Relaxed structures: amorphous SiO2/HfO2 with an oxide layer of 50% Ga and 50% Ho

Each slab has the added oxide between SiO2 below and HfO2 above. Learned potentials melted, quenched and relaxed it. DFT then relaxed only its middle, for up to 12 steps.

A slab (Ga4Hf24Ho4O108Si24), relaxed in r2SCAN:
164
Lattice="10.5 0 0 0 10.5 0 0 0 29" pbc="T T F"
O 0.076 7.246 5.212
O 2.615 6.814 5.388
O 7.717 6.801 5.741
O 3.907 4.44 5.792
O 5.443 2.107 5.878
O 6.523 4.466 5.929
O 1.752 9.341 5.854
O 3.986 0.092 6.038
O 5.176 6.732 6.03
Si 1.427 7.761 5.963
Si 9.23 7.217 6.141
Si 3.738 6.014 6.22
O 6.92 10.473 6.224
O 9.103 8.836 6.327
Si 5.208 3.607 6.355
Si 6.545 5.991 6.497
Si 5.449 0.635 6.558
Si 2.524 10.424 6.785
O 1.488 1.186 7.011
Si 8.323 10.082 6.995
O 9.348 0.839 7.197
O 10.342 3.313 7.225
O 9.539 5.99 7.185
O 1.266 7.563 7.58
Si 0.108 1.765 7.706
O 3.376 6.123 7.805
O 5.057 3.62 7.972
Si 10.142 4.735 8.006
O 6.45 5.825 8.148
O 5.37 0.556 8.177
O 2.964 9.984 8.304
O 7.96 9.428 8.421
O 1.083 5.178 8.616
Si 2.001 6.512 8.576
Si 5.653 4.68 9.035
Si 4.172 0.146 9.183
O 0.515 1.574 9.27
O 9.15 4.531 9.272
O 8.824 7.104 9.314
O 3.344 1.473 9.689
Si 8.736 8.666 9.657
O 10.3 9.096 9.775
O 2.032 7.45 9.928
O 4.595 5.573 9.955
Si 1.815 1.243 10.234
O 6.375 3.78 10.211
Si 9.049 5.822 10.282
O 4.678 9.777 10.425
Si 1.136 8.693 10.596
O 1.838 10.167 10.742
O 7.644 5.784 11.082
O 8.076 8.781 11.126
O 10.281 5.865 11.268
O 1.666 2.266 11.449
Si 4.213 6.029 11.464
Si 6.751 4.571 11.576
O 4.348 7.612 11.777
Si 4.712 9.18 11.919
O 2.885 5.388 12.063
O 0.958 8.25 12.157
O 5.414 5.207 12.328
O 6.128 9.425 12.576
Si 7.549 8.644 12.667
O 4.799 2.025 12.843
Ga 0.593 2.268 12.875
O 7.415 3.905 12.877
Ho 0.866 5.881 13.049
O 3.736 9.978 13.061
Ho 3.477 3.639 13.421
O 7.385 7.238 13.394
O 9.374 2.374 13.495
O 0.967 0.582 13.63
O 1.351 3.767 13.611
O 8.485 9.662 13.574
Hf 1.792 9.207 13.77
Si 4.412 0.914 13.927
Si 8.703 3.76 13.953
O 9.476 5.138 14.059
O 2.622 7.455 14.144
Ho 6.509 5.603 14.534
O 3.145 1.59 14.718
O 4.391 5.069 14.848
O 10.414 8.259 14.817
O 5.615 0.497 14.9
Si 9.222 9.386 15.005
O 7.795 3.463 15.306
Ho 7.539 1.228 15.384
O 9.655 0.376 15.509
Hf 1.239 1.183 15.62
O 5.594 7.356 15.601
Hf 3.577 6.73 15.73
O 1.99 9.789 15.748
O 1.619 5.946 16.009
O 8.035 9.006 16.046
Ga 0.044 6.906 16.227
O 1.524 2.987 16.414
O 8.802 6.442 16.654
Hf 6.969 7.605 16.957
O 6.679 5.532 17.189
O 3.367 8.075 17.348
O 6.906 0.918 17.464
O 0.743 0.63 17.565
Hf 2.059 4.371 17.637
O 3.775 5.636 17.556
O 0.347 8.082 17.679
O 3.721 0.284 17.864
Hf 1.992 9.495 17.918
Hf 8.585 4.811 18.033
O 0.199 5.199 17.975
Ga 5.494 10.321 18.02
O 4.164 3.254 18.152
Ga 5.396 4.638 18.275
O 5.89 8.572 18.321
O 9.239 2.857 18.415
O 6.947 3.699 18.856
Hf 0.229 1.677 19.182
Hf 7.456 1.818 19.214
O 1.793 2.988 19.173
Hf 3.702 7.05 19.156
Hf 3.53 1.775 19.277
Hf 0.407 6.829 19.271
O 2.041 8.262 19.545
O 2.119 5.739 19.599
O 9.001 5.926 19.63
O 1.947 0.46 19.733
O 9.024 0.629 19.737
O 5.527 0.872 19.668
O 5.235 5.817 19.701
O 0.251 7.035 21.349
O 7.245 7.029 21.347
O 0.248 1.788 21.368
O 3.739 1.788 21.367
O 7.245 1.783 21.365
O 3.734 7.036 21.35
O 7.246 9.756 21.544
O 0.246 4.506 21.561
O 3.746 4.507 21.561
O 7.246 4.501 21.551
O 0.249 9.76 21.551
O 3.744 9.76 21.551
Hf 1.996 0.379 21.848
Hf 5.497 0.373 21.843
Hf 8.998 0.373 21.844
Hf 1.996 5.623 21.839
Hf 5.497 5.617 21.834
Hf 8.996 5.617 21.834
Hf 0.248 8.283 22.935
Hf 3.744 8.285 22.936
Hf 7.247 8.282 22.93
Hf 0.246 3.036 22.955
Hf 3.746 3.037 22.954
Hf 7.246 3.034 22.951
O 1.995 1.741 23.33
O 5.496 1.738 23.321
O 8.996 1.736 23.323
O 1.995 6.99 23.314
O 5.494 6.989 23.301
O 8.997 6.986 23.302
O 1.996 4.185 23.374
O 5.499 4.183 23.373
O 8.993 4.181 23.372
O 1.996 9.433 23.367
O 5.498 9.429 23.362
O 8.995 9.426 23.36

A slab (Ga4Hf24Ho4O108Si24), relaxed in r2SCAN:
164
Lattice="10.5 0 0 0 10.5 0 0 0 29" pbc="T T F"
O 3.533 9.895 5.246
O 1.272 0.677 5.334
O 3.287 2.171 5.301
O 3.229 7.18 5.595
O 9.991 2.781 5.688
Si 2.821 0.724 5.848
O 2.45 4.68 5.812
O 9.232 0.253 6.037
O 5.011 3.895 5.989
Si 0.002 1.269 6.095
O 7.404 2.807 6.145
Si 3.462 3.5 6.208
Si 3.416 8.642 6.276
Si 2.376 6.126 6.506
Si 8.826 3.444 6.616
O 8.62 5.064 6.715
O 0.836 6.633 6.668
Si 6.089 3.212 6.992
O 1.993 8.897 7.072
O 4.726 8.61 7.209
O 7.237 9.408 7.163
Si 8.752 9.887 7.337
O 6.768 6.92 7.409
O 3.221 0.674 7.455
O 9.786 8.64 7.51
Si 0.744 7.982 7.598
O 0.48 1.343 7.655
O 5.498 1.942 7.815
O 3.233 3.182 7.808
Si 7.53 5.58 7.831
Si 6.188 8.374 7.827
O 6.457 4.384 8.044
O 3.021 6.167 8.021
O 9.069 2.975 8.158
Si 3.953 1.817 8.356
O 8.807 0.345 8.656
Si 9.789 1.639 8.715
O 1.053 7.551 9.119
O 8.328 5.753 9.294
Si 2.494 6.849 9.403
O 6.206 8.629 9.393
O 3.669 1.399 9.88
O 3.468 7.889 10.118
O 10.108 1.717 10.259
Ho 4.823 9.705 10.413
O 2.264 5.658 10.49
Si 8.929 5.682 10.829
O 10.286 4.7 10.945
O 6.413 0.795 11.162
O 2.024 3.188 11.215
Si 2.823 1.81 11.308
O 9.472 7.113 11.337
O 6.013 3.389 11.388
Si 1.33 4.658 11.401
Ho 8.768 0.899 11.643
O 1.958 0.528 11.706
O 5.263 5.921 11.693
O 7.822 5.112 11.895
Si 5.735 1.952 12.061
Si 6.242 4.8 12.206
O 4.116 1.817 12.278
Ho 3.496 6.875 12.251
O 4.232 9.06 12.315
O 1.537 8.262 12.731
Ga 10.274 7.814 12.774
O 9.175 9.464 12.827
O 1.738 5.299 12.86
Ga 2.549 9.758 12.861
O 9.669 2.124 13.032
O 6.365 1.967 13.555
O 6.598 9.852 13.568
O 5.792 4.45 13.815
O 7.678 7.492 13.944
Si 7.936 9.075 13.859
O 4.291 7.314 14.222
Ga 5.02 9.036 14.194
O 3.466 10.21 14.401
Si 10.194 2.562 14.473
O 10.259 6.84 14.46
Ga 1.102 5.494 14.631
Si 5.776 3.011 14.676
O 10.486 4.083 14.787
O 0.999 1.55 14.912
O 4.304 2.473 15.194
O 8.772 9.24 15.353
O 9.119 1.92 15.548
Hf 8.608 7.106 15.676
Hf 2.972 1.081 15.771
O 6.776 3.172 15.899
O 2.324 5.754 15.919
O 5.822 8.74 15.927
Hf 10.153 0.165 15.953
Ho 4.8 6.363 16.026
O 1.425 9.896 16.279
O 7.055 6.035 16.351
O 4.101 10.289 17.044
O 6.622 0.64 17.155
Si 5.693 9.813 17.174
Hf 7.782 2.269 17.332
O 9.354 0.689 17.629
O 4.134 4.762 17.569
O 2.264 1.348 17.662
O 9.025 7.134 17.672
O 3.75 7.475 17.681
O 9.084 3.992 17.77
O 1.226 7.564 17.877
Hf 2.288 5.802 18.019
Hf 2.408 9.21 18.01
O 1.53 3.842 18.177
Hf 7.673 5.434 18.236
O 6.62 3.581 18.526
O 5.979 8.943 18.51
Si 2.133 2.453 18.797
O 0.794 9.563 19.197
Hf 4.879 4.242 19.312
O 6.053 6.015 19.267
Hf 10.194 7.603 19.322
Hf 10.235 3.966 19.456
O 0.733 5.784 19.474
Hf 4.82 7.668 19.457
Hf 9.883 0.451 19.552
O 0.846 2.097 19.725
O 3.485 2.673 19.666
O 8.803 2.265 19.821
O 3.506 5.847 19.832
O 3.398 9.088 19.798
O 8.796 5.721 19.884
O 8.873 9.226 19.903
O 4.716 0.548 21.526
O 9.967 0.539 21.54
O 4.717 4.046 21.527
O 9.969 4.04 21.543
O 4.718 7.547 21.523
O 9.969 7.543 21.543
O 2.189 0.543 21.721
O 7.441 0.552 21.733
O 2.192 4.046 21.725
O 7.443 4.048 21.731
O 2.189 7.545 21.72
O 7.445 7.55 21.732
Hf 3.308 2.295 22.008
Hf 8.559 2.298 22.027
Hf 3.308 5.798 22.007
Hf 8.56 5.798 22.027
Hf 3.307 9.295 22.005
Hf 8.559 9.301 22.026
Hf 0.727 0.541 23.12
Hf 5.968 0.551 23.115
Hf 0.729 4.042 23.122
Hf 5.97 4.049 23.114
Hf 0.727 7.543 23.122
Hf 5.97 7.55 23.112
O 1.879 2.292 23.539
O 4.678 2.302 23.483
O 7.12 2.302 23.549
O 9.937 2.292 23.496
O 1.875 5.797 23.539
O 4.677 5.803 23.481
O 7.117 5.8 23.544
O 9.932 5.791 23.5
O 1.876 9.29 23.54
O 4.677 9.3 23.479
O 7.117 9.302 23.545
O 9.932 9.299 23.499

A slab (Ga4Hf24Ho4O108Si24), relaxed in r2SCAN:
164
Lattice="10.5 0 0 0 10.5 0 0 0 29" pbc="T T F"
O 6.418 1.572 5.359
O 6.151 4.342 5.385
O 4.098 6.416 5.36
O 1.29 6.825 5.405
O 8.534 3.008 5.532
O 9.166 7.465 5.505
O 7.341 9.453 5.666
O 0.769 2.7 5.931
Si 6.956 3.012 5.929
O 6.619 6.899 5.936
O 4.811 10.078 5.924
O 10.021 4.987 5.994
Si 5.498 5.743 5.993
Si 6.309 0.128 6.119
Si 10.364 6.546 6.135
Si 2.75 7.057 6.099
Si 7.791 7.989 6.219
Si 9.867 3.431 6.34
O 2.774 8.665 6.33
O 2.642 0.963 6.389
Si 3.431 10.082 6.753
Si 2.055 2.389 6.887
O 3.116 3.634 6.908
O 5.06 5.32 7.499
O 2.64 6.227 7.493
O 6.863 2.955 7.562
O 6.517 0.387 7.704
O 10.346 6.828 7.746
O 8.091 8.083 7.827
O 9.66 3.035 7.915
Si 3.524 4.917 7.852
O 1.585 2.335 8.446
O 3.594 10.123 8.36
Si 6.589 1.735 8.589
Si 9.029 7.041 8.666
O 8.13 5.674 8.84
Si 0.037 2.123 8.999
O 5.062 2.115 9.092
O 10.256 0.549 9.211
O 3.635 4.493 9.398
Si 3.328 9.546 9.84
O 7.459 1.42 9.906
Si 4.767 3.469 9.934
O 9.528 7.922 9.952
O 1.871 8.944 9.991
O 6.271 4.062 10.096
Ga 0.111 9.464 10.144
Si 7.309 5.291 10.209
O 4.463 8.418 10.311
O 10.212 2.938 10.382
O 6.295 6.461 10.714
O 3.633 0.331 10.781
O 4.148 2.988 11.34
O 8.475 4.857 11.276
Si 5.351 7.595 11.366
Si 7.388 1.243 11.506
Si 9.35 3.502 11.61
Si 4.187 1.438 11.773
O 0.193 9.98 11.97
O 8.075 10.394 12.032
O 5.847 1.146 12.107
O 8.208 2.457 12.158
O 6.432 8.472 12.167
O 4.361 7.021 12.59
O 10.388 3.732 12.829
Si 7.631 9.162 12.968
O 3.556 1.251 13.197
O 1.121 7.791 13.189
Si 0.059 9.008 13.193
O 9.026 8.322 13.299
Ga 2.859 7.669 13.512
Ho 5.133 0.548 14.361
O 6.94 9.627 14.361
Ga 10.118 3.413 14.542
Ho 5.057 5.891 14.615
O 3.623 9.088 14.573
O 8.302 4.052 14.707
O 2.945 6.216 14.702
O 5.042 3.725 14.796
O 7.066 6.663 14.796
O 0.201 9.719 14.779
Hf 8.88 6.034 15.221
O 0.216 5.059 15.319
O 3.163 1.331 15.677
O 6.42 1.711 15.697
O 0.141 2.259 15.864
Ga 3.799 3.03 15.97
Hf 6.862 3.655 16.037
Si 10.459 8.777 16.144
O 1.151 7.735 16.158
O 9.093 7.899 16.156
Si 3.949 8.953 16.159
Hf 1.825 5.871 16.296
Ho 6.895 8.432 16.257
Hf 1.428 0.817 16.407
O 4.762 7.564 16.381
O 5.175 10.013 16.504
O 2.396 3.935 16.735
O 5.628 5.153 16.754
O 8.424 5.283 16.966
O 2.787 9.519 17.151
O 10.455 9.889 17.344
Hf 6.166 1.013 17.617
O 4.746 2.591 17.586
O 7.743 2.665 17.575
O 7.627 10.054 17.556
Ho 0.245 3.499 17.98
O 3.108 6.242 17.951
O 1.691 1.715 18.116
O 0.364 5.835 18.069
O 6.96 7.267 18.227
Hf 5.249 6.095 18.436
Hf 8.56 6.177 18.84
Hf 8.942 9.896 19.007
Hf 3.272 2.793 19.074
Hf 3.164 9.376 19.198
O 6.858 4.967 19.267
Hf 1.837 6.175 19.431
O 4.021 0.834 19.491
O 6.797 1.221 19.486
Hf 7.52 3.098 19.493
O 1.718 4.091 19.453
O 9.329 4.255 19.534
O 4.537 8.012 19.514
O 9.416 7.964 19.528
O 9.706 1.07 19.596
O 4.411 4.459 19.593
O 1.702 8.163 19.581
O 3.177 2.711 21.224
O 8.427 2.711 21.227
O 3.177 6.213 21.225
O 8.427 6.212 21.227
O 3.178 9.711 21.224
O 8.427 9.709 21.226
O 0.454 2.708 21.427
O 5.706 2.71 21.422
O 0.455 6.208 21.425
O 5.706 6.209 21.421
O 0.456 9.708 21.424
O 5.705 9.71 21.421
Hf 4.595 0.961 21.709
Hf 9.844 0.956 21.712
Hf 4.594 4.461 21.708
Hf 9.843 4.457 21.713
Hf 4.593 7.96 21.707
Hf 9.843 7.957 21.712
Hf 1.93 2.707 22.812
Hf 7.18 2.709 22.812
Hf 1.931 6.207 22.812
Hf 7.18 6.209 22.812
Hf 1.932 9.706 22.811
Hf 7.179 9.709 22.811
O 0.785 0.956 23.237
O 3.228 0.959 23.181
O 6.035 0.96 23.234
O 8.476 0.958 23.184
O 0.785 4.458 23.24
O 3.226 4.46 23.18
O 6.035 4.461 23.235
O 8.475 4.461 23.186
O 0.787 7.957 23.237
O 3.227 7.96 23.183
O 6.035 7.96 23.233
O 8.476 7.96 23.186

A slab (Ga4Hf24Ho4O108Si24), relaxed in r2SCAN:
164
Lattice="10.5 0 0 0 10.5 0 0 0 29" pbc="T T F"
O 2.559 4.74 5.239
O 5.259 4.156 5.309
O 4.433 6.752 5.253
O 10.474 4.151 5.576
Si 4.066 5.213 5.687
O 2.59 8.597 5.686
O 5.133 9.379 5.749
O 5.955 1.586 5.794
O 7.864 3.404 5.987
O 10.284 9.016 5.964
Si 4.122 8.143 6.092
Si 6.244 3.152 6.173
Si 1.242 4.993 6.191
O 0.971 6.608 6.222
O 7.634 10.082 6.25
Si 6.064 0.06 6.407
Si 1.165 8.214 6.393
Si 9.262 3.897 6.651
Si 8.955 9.348 6.889
O 3.843 5.244 7.286
O 9.126 5.378 7.293
O 8.441 7.936 7.463
O 5.896 3.523 7.719
O 1.379 4.453 7.742
O 4.256 7.725 7.69
O 5.434 0.229 7.907
O 9.848 2.943 7.866
O 1.408 8.662 7.927
O 6.817 6.023 8.067
Si 8.358 6.497 8.143
O 9.446 10.3 8.103
Si 3.867 6.323 8.48
Si 0.545 3.571 8.84
Si 6.134 4.733 8.78
Si 6.216 0.212 9.344
O 2.581 6.761 9.355
Si 1.728 8.152 9.424
O 7.165 9.351 9.42
O 7.595 1.16 9.486
O 4.846 5.457 9.485
Si 8.538 10.301 9.479
O 1.657 2.693 9.56
O 8.731 6.423 9.715
O 7.28 4.254 9.887
O 10.107 4.239 9.984
O 2.465 9.365 10.215
O 0.383 7.81 10.273
Si 8.695 4.919 10.356
O 5.212 0.469 10.542
O 9.378 9.879 10.793
Si 2.022 2.514 11.144
O 3.625 2.354 11.373
O 1.372 1.058 11.456
Si 10.216 8.662 11.492
Si 2.102 10.128 11.614
Si 4.529 1.09 11.883
O 1.457 3.727 12
O 8.843 5.072 11.976
O 0.971 9.233 12.354
O 3.479 10.415 12.415
O 9.364 7.792 12.575
Ga 7.928 6.588 12.747
O 6.215 6.855 12.731
Ga 0.003 4.373 12.846
O 5.523 1.452 13.058
O 0.732 5.824 13.757
O 9.859 3.048 13.876
Ho 4.664 6.719 14.16
O 2.942 7.83 14.187
O 8.537 6.167 14.476
Ga 10.271 7.29 14.47
O 10.451 9.057 14.998
Ho 5.753 1.111 15.121
O 6.079 4.771 15.191
O 3.517 5.013 15.218
O 6.755 9.432 15.205
Ga 1.666 5.389 15.406
Si 9.954 3.133 15.484
Si 7.672 5.269 15.601
Ho 2.197 9.012 15.648
O 8.524 3.94 15.911
O 0.681 4.038 16.023
Si 4.734 4.321 16.121
O 0.897 6.955 16.077
O 4.408 10.108 16.06
Ho 8.909 10.106 16.119
O 7.539 1.354 16.247
O 10.292 1.676 16.16
O 4.654 2.708 16.32
O 4.797 7.585 16.267
Si 5.625 9.012 16.296
O 7.343 6.389 16.666
O 4.746 5.004 17.57
O 6.461 9.007 17.707
O 2.32 8.373 17.801
O 9.367 8.452 17.825
O 2.287 0.539 17.96
O 2.26 3.05 18.02
O 2.238 5.822 18.029
O 9.321 0.475 18.102
O 5.743 0.967 18.243
Hf 7.659 1.821 18.197
O 9.438 5.898 18.155
Hf 3.96 7.006 18.201
Hf 0.59 7.102 18.245
Hf 0.565 1.927 18.304
Hf 3.907 1.87 18.309
O 9.337 3.006 18.313
Hf 7.751 7.173 18.437
O 7.001 3.546 18.907
O 5.846 6.743 18.876
O 4.185 8.693 19.435
Hf 2.365 9.733 19.514
O 4.179 3.36 19.647
Hf 2.33 4.445 19.565
Hf 9.426 4.54 19.605
Hf 5.718 4.834 19.588
Hf 9.398 9.701 19.635
Hf 5.902 9.872 19.566
O 0.632 8.563 19.721
O 0.636 3.338 19.879
O 7.642 8.672 19.897
O 0.597 0.628 19.989
O 3.964 0.636 20.028
O 7.617 0.722 20.018
O 0.607 5.87 20.022
O 3.855 5.912 20.048
O 7.718 5.778 20.079
O 2.328 4.735 21.704
O 5.83 4.736 21.705
O 9.331 4.735 21.703
O 2.33 9.984 21.706
O 5.828 9.985 21.706
O 9.331 9.985 21.706
O 2.33 2.01 21.898
O 5.83 2.011 21.9
O 9.327 2.011 21.898
O 2.329 7.262 21.896
O 5.829 7.262 21.899
O 9.329 7.261 21.898
Hf 0.578 0.896 22.188
Hf 4.079 0.895 22.189
Hf 7.578 0.896 22.189
Hf 0.578 6.146 22.187
Hf 4.079 6.147 22.187
Hf 7.578 6.147 22.187
Hf 2.33 3.482 23.287
Hf 5.83 3.482 23.288
Hf 9.329 3.482 23.288
Hf 2.329 8.731 23.288
Hf 5.83 8.732 23.29
Hf 9.33 8.732 23.29
O 0.578 2.335 23.711
O 4.079 2.335 23.714
O 7.578 2.334 23.716
O 0.578 4.776 23.661
O 4.078 4.776 23.661
O 7.581 4.775 23.661
O 0.579 7.584 23.712
O 4.078 7.584 23.713
O 7.58 7.583 23.715
O 0.58 10.026 23.663
O 4.079 10.026 23.664
O 7.579 10.024 23.663

A slab (Ga4Hf24Ho4O108Si24), relaxed in r2SCAN:
164
Lattice="10.5 0 0 0 10.5 0 0 0 28" pbc="T T F"
O 8.712 0.802 5.022
O 0.924 1.578 5.136
O 3.571 0.845 5.189
O 3.072 6.178 5.177
O 9.361 3.34 5.264
O 2.744 3.464 5.277
O 6.132 10.405 5.42
O 8.337 8.736 5.463
Si 9.87 1.815 5.601
O 0.664 5.128 5.585
O 4.128 8.732 5.647
Si 2.43 1.911 5.706
O 8.807 6.131 5.673
Si 2.249 4.91 5.826
Si 7.721 10.218 5.765
Si 4.583 10.281 5.947
Si 9.651 4.77 6.007
Si 3.612 7.319 6.234
Si 8.448 7.494 6.503
O 4.711 6.505 7.112
O 9.931 1.533 7.205
O 7.008 7.413 7.197
O 2.352 7.602 7.243
O 2.51 1.845 7.333
O 7.852 10.403 7.378
O 4.439 0.126 7.55
O 2.392 4.998 7.451
O 9.295 4.494 7.58
O 9.434 7.773 7.781
O 7.606 2.42 7.874
O 6.715 4.896 7.962
Si 6.062 6.389 7.972
Si 8.604 1.15 8.059
Si 7.96 3.932 8.332
Si 2.115 6.365 8.282
Si 3.667 1.329 8.351
O 4.771 2.489 8.727
O 0.627 6.28 8.885
Si 9.868 7.22 9.184
O 9.131 0.721 9.5
O 5.971 6.979 9.499
O 2.922 6.526 9.716
O 8.21 3.936 9.946
O 10.111 8.632 9.891
O 3.508 0.928 9.96
O 8.834 6.41 10.082
O 2.122 9.349 10.107
Si 4.738 2.118 10.331
O 4.88 9.264 10.274
Si 6.054 8.146 10.628
O 7.265 9.271 10.592
O 6.085 1.336 10.732
Si 0.759 9.005 10.896
Si 9.643 0.898 11.012
Si 8.55 5.119 11.016
Si 3.47 9.646 10.988
O 10.29 2.348 11.093
O 4.193 3.277 11.23
Si 2.602 6.867 11.287
Si 6.947 0.138 11.433
O 0.212 10.321 11.649
O 1.087 7.569 11.671
O 3.539 8.063 11.812
O 8.336 0.787 11.925
O 9.926 4.764 11.923
O 7.356 5.462 11.994
O 6.09 7.548 12.166
O 2.61 5.613 12.256
Si 10.407 3.234 12.441
O 3.321 10.458 12.36
Ga 3.105 3.903 12.547
O 1.463 3.078 12.836
O 6.247 10.288 12.836
Si 7.208 6.62 13.268
O 8.655 7.383 13.349
O 9.424 2.763 13.611
Ho 0.197 6.46 13.699
Ho 4.646 8.883 13.731
O 3.825 3.081 13.976
Ho 2.536 1.264 14.168
Ga 6.142 0.98 14.259
O 7.358 5.296 14.396
O 6.588 2.71 14.644
O 6.407 7.534 14.606
O 2.932 7.918 14.607
O 4.452 0.431 14.671
O 1.877 5.32 14.908
O 0.049 8.135 14.967
Hf 8.433 3.695 15.142
O 9.905 5.014 15.12
Ga 4.975 3.443 15.313
Ho 8.467 8.828 15.3
Ga 3.342 6.274 15.372
O 4.854 5.277 15.471
O 1.484 10.416 15.492
O 6.994 0.036 15.564
O 1.565 2.518 15.841
Hf 1.541 8.45 16.227
Hf 6.66 6.111 16.288
Hf 0.958 4.365 16.404
O 9.747 2.851 16.77
O 8.265 7.242 16.782
O 9.502 10.212 16.81
O 4.766 2.538 16.88
Hf 0.67 1.022 17.027
O 7.597 4.378 16.986
O 2.982 7.124 16.975
O 4.17 9.927 17.071
O 0.489 6.605 17.218
Hf 5.824 0.48 17.267
O 2.431 4.486 17.771
O 5.627 6.628 17.786
O 1.412 9.559 17.904
O 6.863 9.508 18.071
O 7.361 1.548 18.243
Hf 9.434 6.657 18.314
O 2.139 1.51 18.353
Hf 3.6 2.987 18.518
Hf 8.636 3.027 18.517
Hf 3.879 6.459 18.604
Hf 8.587 10.17 18.623
Hf 3.165 10.112 18.709
O 9.86 1.376 19.006
O 9.702 4.753 19.021
O 4.63 1.163 19.087
O 9.649 8.425 19.128
O 4.621 4.628 19.18
O 4.127 8.332 19.233
O 3.334 3.032 20.755
O 8.588 3.05 20.754
O 3.339 6.521 20.761
O 8.591 6.55 20.753
O 3.333 10.044 20.764
O 8.586 10.039 20.762
O 5.863 3.041 20.942
O 5.864 6.537 20.944
O 0.611 3.043 20.956
O 0.618 6.544 20.953
O 0.612 10.04 20.969
O 5.858 10.042 20.958
Hf 4.742 1.293 21.245
Hf 9.999 1.293 21.247
Hf 4.743 4.787 21.239
Hf 9.999 4.796 21.24
Hf 4.75 8.287 21.242
Hf 9.999 8.291 21.252
Hf 2.083 3.039 22.343
Hf 7.327 3.045 22.335
Hf 2.082 6.535 22.346
Hf 7.332 6.541 22.335
Hf 7.33 10.043 22.343
Hf 2.083 10.039 22.352
O 3.373 1.292 22.721
O 8.619 1.299 22.709
O 3.372 4.779 22.715
O 8.619 4.8 22.706
O 3.374 8.283 22.709
O 8.622 8.292 22.718
O 0.932 1.294 22.777
O 6.18 1.298 22.768
O 0.929 4.793 22.773
O 6.178 4.792 22.764
O 0.934 8.285 22.782
O 6.183 8.289 22.766

A slab (Ga4Hf24Ho4O108Si24), relaxed in r2SCAN:
164
Lattice="10.5 0 0 0 10.5 0 0 0 29" pbc="T T F"
O 4.519 5.859 5.234
O 4.384 8.617 5.335
O 6.736 7.377 5.372
O 4.951 3.143 5.568
O 8.844 5.83 5.711
O 5.227 0.574 5.77
Si 5.155 7.275 5.756
O 8.979 3.137 5.91
O 2.621 10.382 6.022
O 0.638 4.596 6.167
Si 4.517 4.554 6.225
Si 4.161 9.939 6.242
Si 8.043 7.101 6.307
O 8.569 0.456 6.416
Si 9.541 4.578 6.426
O 9.036 8.365 6.369
O 1.422 2.11 6.477
Si 5.426 1.963 6.585
Si 8.461 1.982 6.932
O 3.075 4.313 6.918
Si 1.624 3.633 7.032
Si 1.598 0.597 7.058
O 6.899 2.22 7.151
Si 9.264 9.726 7.206
O 5.689 4.797 7.331
O 0.322 10.137 7.251
O 5.017 7.252 7.383
O 7.51 6.721 7.805
O 4.508 1.939 7.939
O 4.37 9.854 7.881
O 9.303 4.631 8.06
Si 6.006 6.187 8.104
O 9.339 2.092 8.313
O 2.257 0.732 8.536
O 1.1 3.578 8.585
Si 3.866 0.668 8.723
O 8.564 9.489 8.673
Si 10.008 3.449 8.945
O 5.869 6.064 9.678
Si 8.227 9.294 10.202
O 4.025 0.564 10.322
O 9.722 3.658 10.489
O 6.654 8.991 10.512
O 8.488 0.271 10.898
O 8.978 8.087 10.931
O 1.038 8.467 10.895
Ga 6.245 5.773 11.414
O 10.35 6.006 11.638
Si 10.387 7.646 11.627
Ho 1.809 10.298 11.63
Si 9.409 4.678 11.725
Si 4.692 0.647 11.827
O 6.152 1.363 11.786
O 7.845 4.958 11.842
O 4.694 5.021 12.013
O 0.31 1.236 12.111
Si 6.248 8.754 12.088
Si 7.576 0.643 12.159
O 4.855 9.585 12.263
O 6.246 7.261 12.582
O 3.532 1.298 12.694
O 9.945 3.74 13
O 7.261 9.762 12.965
O 8.267 1.783 13.127
Si 10.015 2.112 13.151
O 10.353 8.153 13.185
O 2.456 9.25 13.301
Si 4.399 4.665 13.524
O 3.084 3.67 13.699
O 5.768 4.037 14.174
Ga 6.823 2.617 14.324
Ga 3.635 2.036 14.53
O 10.435 1.655 14.639
O 3.972 5.828 14.63
O 5.523 1.347 14.679
Si 0.099 7.872 14.747
Si 2.593 9.382 14.857
O 0.565 6.317 15.052
O 3.15 0.369 15.32
Ho 2.086 4.764 15.436
O 9.204 7.814 15.542
O 1.17 8.886 15.468
O 3.913 8.594 15.621
O 7.8 2.701 15.835
Hf 5.25 10.157 15.758
Ho 5.518 6.64 15.928
Ga 9.586 2.393 16.016
O 7.409 5.545 16.014
O 3.444 3.107 16.133
O 0.035 4.005 16.198
O 6.703 8.872 16.165
Hf 9.281 5.931 16.291
Ho 7.005 3.862 17.628
O 5.153 5.113 17.568
O 4.936 10.397 17.635
O 9.523 1.96 17.814
O 1.994 4.798 17.791
O 2.48 7.32 17.828
O 8.84 7.109 17.934
O 5.437 2.432 18.023
O 9.043 4.636 18.05
O 5.492 7.686 18.04
Hf 3.689 3.507 18.112
Hf 7.5 8.671 18.072
O 1.95 2.262 18.157
Hf 3.657 8.83 18.344
O 9.398 9.626 18.285
Hf 0.357 3.633 18.381
O 1.708 9.757 18.356
Si 0.295 9.256 19.033
O 7.175 10.368 19.149
Hf 2.078 6.234 19.417
Hf 8.949 1.025 19.526
Hf 5.497 1.079 19.473
Hf 5.392 6.213 19.491
Hf 2.068 0.965 19.64
O 7.043 5.076 19.572
Hf 8.829 6.019 19.607
O 3.731 5.053 19.69
O 0.294 5.214 19.723
O 0.369 7.827 19.815
O 3.78 10.33 19.796
O 7.321 7.643 19.925
O 7.326 2.259 19.952
O 3.752 2.361 19.968
O 0.153 2.452 20.045
O 3.75 7.648 20.007
O 0.225 10.452 20.15
O 2.008 6.528 21.628
O 5.501 6.524 21.632
O 9 6.525 21.628
O 2.011 1.272 21.652
O 5.504 1.27 21.654
O 8.998 1.27 21.654
O 2.008 3.799 21.837
O 5.503 3.796 21.848
O 9.004 3.796 21.843
O 2.01 9.055 21.826
O 5.513 9.053 21.829
O 9.008 9.053 21.827
Hf 0.256 2.684 22.135
Hf 3.755 2.681 22.14
Hf 7.253 2.682 22.141
Hf 0.259 7.939 22.106
Hf 3.76 7.936 22.108
Hf 7.258 7.935 22.11
Hf 2.011 0.014 23.23
Hf 5.511 0.014 23.233
Hf 9.008 0.014 23.232
Hf 2.007 5.277 23.216
Hf 5.504 5.277 23.224
Hf 9.005 5.276 23.219
O 0.258 1.31 23.605
O 3.757 1.308 23.614
O 7.253 1.31 23.615
O 0.255 6.568 23.578
O 3.753 6.568 23.585
O 7.253 6.569 23.586
O 0.26 9.366 23.644
O 3.761 9.364 23.644
O 7.262 9.365 23.649
O 0.258 4.129 23.653
O 3.752 4.126 23.66
O 7.256 4.129 23.658
